Relaxed structures: F-43m GaP(110) on Pmc21 AlInN2(100) [wurtzite (11-20)]

3 cells of GaP(110) on 2 of AlInN2(100), with [001] along [001]; the film is strained by +0.0% and −1.2% in the plane and +0.6% along its normal. The learned potential PET-MAD placed the film on the substrate, for up to three pairs of terminations. DFT then relaxed up to 6 Å on each side of the interface, with the rest of the substrate held and the rest of the film rigid, and the same atoms of each slab alone.

The strained slab of F-43m GaP(110) alone (30 Ga and 30 P atoms), relaxed in r2SCAN+rVV10:
60
Lattice="5.3682 0 0 0 11.5243 0 0 0 32" pbc="T T F"
P 4.516 1.333 7.101
P 4.516 5.174 7.101
P 4.516 9.015 7.102
Ga 3.386 3.254 7.703
Ga 3.385 7.095 7.704
Ga 3.386 10.937 7.703
Ga 0.323 1.333 9.165
Ga 0.323 5.174 9.164
Ga 0.323 9.016 9.165
P 1.668 3.253 9.257
P 1.667 7.094 9.257
P 1.668 10.936 9.257
P 4.374 1.33 11.152
Ga 3.024 3.252 11.191
P 4.375 5.172 11.152
Ga 3.024 7.092 11.191
P 4.374 9.013 11.152
Ga 3.024 10.934 11.191
Ga 0.323 1.325 13.097
P 1.668 3.247 13.097
Ga 0.323 5.167 13.097
P 1.668 7.088 13.097
Ga 0.323 9.008 13.097
P 1.668 10.929 13.097
P 4.352 1.326 15.03
Ga 3.007 3.246 15.029
P 4.352 5.167 15.03
Ga 3.007 7.088 15.029
P 4.352 9.009 15.03
Ga 3.007 10.929 15.029
Ga 0.323 1.325 16.962
P 1.668 3.247 16.962
Ga 0.323 5.167 16.962
P 1.668 7.088 16.962
Ga 0.323 9.008 16.962
P 1.668 10.929 16.962
P 4.352 1.326 18.895
Ga 3.007 3.246 18.895
P 4.352 5.167 18.895
Ga 3.007 7.088 18.895
P 4.352 9.009 18.895
Ga 3.007 10.929 18.895
Ga 0.339 1.326 20.799
P 1.692 3.246 20.84
Ga 0.339 5.167 20.799
P 1.692 7.088 20.84
Ga 0.339 9.008 20.799
P 1.692 10.929 20.84
P 4.354 1.323 22.735
P 4.354 5.165 22.735
P 4.354 9.006 22.735
Ga 3.004 3.244 22.829
Ga 3.004 7.086 22.829
Ga 3.004 10.927 22.829
Ga 0.702 1.322 24.294
Ga 0.702 5.163 24.294
Ga 0.702 9.005 24.294
P 1.836 3.241 24.899
P 1.836 7.083 24.899
P 1.836 10.924 24.899

The interface (24 Al, 30 Ga, 24 In, 48 N and 30 P atoms), relaxed in r2SCAN+rVV10:
156
Lattice="5.3682 0 0 0 11.5243 0 0 0 50.4" pbc="T T F"
N 4.811 1.071 6.515
N 2.125 4.695 6.517
N 4.811 6.833 6.515
N 2.125 10.457 6.517
In 2.756 0.914 6.557
In 0.07 4.851 6.555
In 2.756 6.677 6.557
In 0.07 10.613 6.555
Al 5.357 1.952 8.076
N 1.869 2.113 8.061
N 4.555 3.653 8.06
Al 2.674 3.813 8.077
Al 5.357 7.714 8.076
N 1.869 7.875 8.061
N 4.555 9.415 8.06
Al 2.674 9.576 8.077
In 2.675 1.01 9.74
N 4.859 1.095 9.743
N 2.175 4.669 9.745
In 5.359 4.753 9.74
In 2.675 6.772 9.74
N 4.859 6.857 9.743
N 2.175 10.431 9.745
In 5.359 10.515 9.74
Al 0.011 1.957 11.376
N 1.888 2.109 11.376
N 4.572 3.653 11.376
Al 2.695 3.805 11.376
Al 0.011 7.719 11.376
N 1.888 7.871 11.376
N 4.572 9.415 11.376
Al 2.695 9.568 11.376
In 2.688 1.014 13.02
N 4.87 1.093 13.02
In 0.004 4.748 13.02
N 2.185 4.669 13.02
In 2.688 6.776 13.02
N 4.87 6.855 13.02
N 2.185 10.431 13.02
In 0.004 10.511 13.02
Al 0.011 1.957 14.664
N 1.888 2.109 14.664
N 4.572 3.653 14.664
Al 2.695 3.805 14.664
Al 0.011 7.719 14.664
N 1.888 7.871 14.664
N 4.572 9.415 14.664
Al 2.695 9.568 14.664
In 2.688 1.014 16.308
N 4.87 1.093 16.308
In 0.004 4.748 16.308
N 2.185 4.669 16.308
In 2.688 6.776 16.308
N 4.87 6.855 16.308
N 2.185 10.431 16.308
In 0.004 10.511 16.308
Al 0.011 1.957 17.952
N 1.888 2.109 17.952
N 4.572 3.653 17.952
Al 2.695 3.805 17.952
Al 0.011 7.719 17.952
N 1.888 7.871 17.952
N 4.572 9.415 17.952
Al 2.695 9.568 17.952
In 2.688 1.014 19.596
N 4.87 1.093 19.596
In 0.004 4.748 19.596
N 2.185 4.669 19.596
In 2.688 6.776 19.596
N 4.87 6.855 19.596
N 2.185 10.431 19.596
In 0.004 10.511 19.596
Al 0.009 1.963 21.217
Al 2.693 3.802 21.214
N 4.586 9.36 21.172
Al 2.719 9.531 21.188
N 1.891 2.105 21.258
N 4.578 3.663 21.294
Al 0.025 7.664 21.255
N 1.921 7.814 21.332
N 2.157 10.507 22.729
N 4.835 1.058 22.789
N 2.144 4.636 22.837
In 0.015 10.492 22.816
In 2.663 1.034 22.934
N 4.898 6.706 22.887
In 5.317 4.63 23.068
In 2.704 6.766 23.071
N 4.517 9.249 24.169
Al 2.814 9.657 24.217
Al 2.502 3.708 24.405
Al 0.005 7.744 24.413
Al 5.281 1.644 24.503
N 1.736 1.995 24.683
N 4.398 3.32 24.728
N 1.829 8.104 24.67
P 4.058 11.364 25.937
Ga 2.628 1.547 26.423
Ga 2.547 5.189 26.378
P 4.303 6.825 26.407
P 4.057 3.416 26.481
Ga 2.503 8.164 26.463
Ga 5.221 10.954 27.985
P 1.283 8.999 28.23
P 1.309 1.265 28.291
Ga 0.121 3.245 28.317
P 1.429 5.161 28.41
Ga 0.024 7.007 28.42
P 4.081 10.867 30.111
Ga 2.701 1.236 30.188
P 4.056 3.171 30.189
Ga 2.666 9.007 30.171
Ga 2.764 5.099 30.275
P 4.002 7.071 30.259
P 1.362 1.278 32.129
Ga 0.017 3.198 32.129
P 1.362 5.119 32.129
Ga 0.017 7.039 32.129
P 1.362 8.96 32.129
Ga 0.017 10.881 32.129
Ga 2.701 1.277 34.062
P 4.046 3.198 34.062
Ga 2.701 5.119 34.062
P 4.046 7.04 34.062
Ga 2.701 8.96 34.062
P 4.046 10.881 34.062
P 1.362 1.278 35.995
Ga 0.017 3.198 35.994
P 1.362 5.119 35.995
Ga 0.017 7.039 35.994
P 1.362 8.96 35.995
Ga 0.017 10.881 35.994
Ga 2.701 1.277 37.927
P 4.046 3.198 37.927
Ga 2.701 5.119 37.927
P 4.046 7.04 37.927
Ga 2.701 8.96 37.927
P 4.046 10.881 37.927
Ga 0.033 3.198 39.832
Ga 0.033 7.039 39.832
Ga 0.033 10.881 39.832
P 1.386 1.277 39.873
P 1.386 5.119 39.873
P 1.386 8.96 39.873
P 4.048 3.196 41.767
P 4.048 7.037 41.767
P 4.048 10.879 41.767
Ga 2.698 1.276 41.861
Ga 2.698 5.117 41.861
Ga 2.698 8.958 41.861
Ga 0.396 3.194 43.326
Ga 0.396 7.036 43.326
Ga 0.396 10.877 43.326
P 1.53 1.272 43.931
P 1.53 5.114 43.931
P 1.53 8.955 43.931
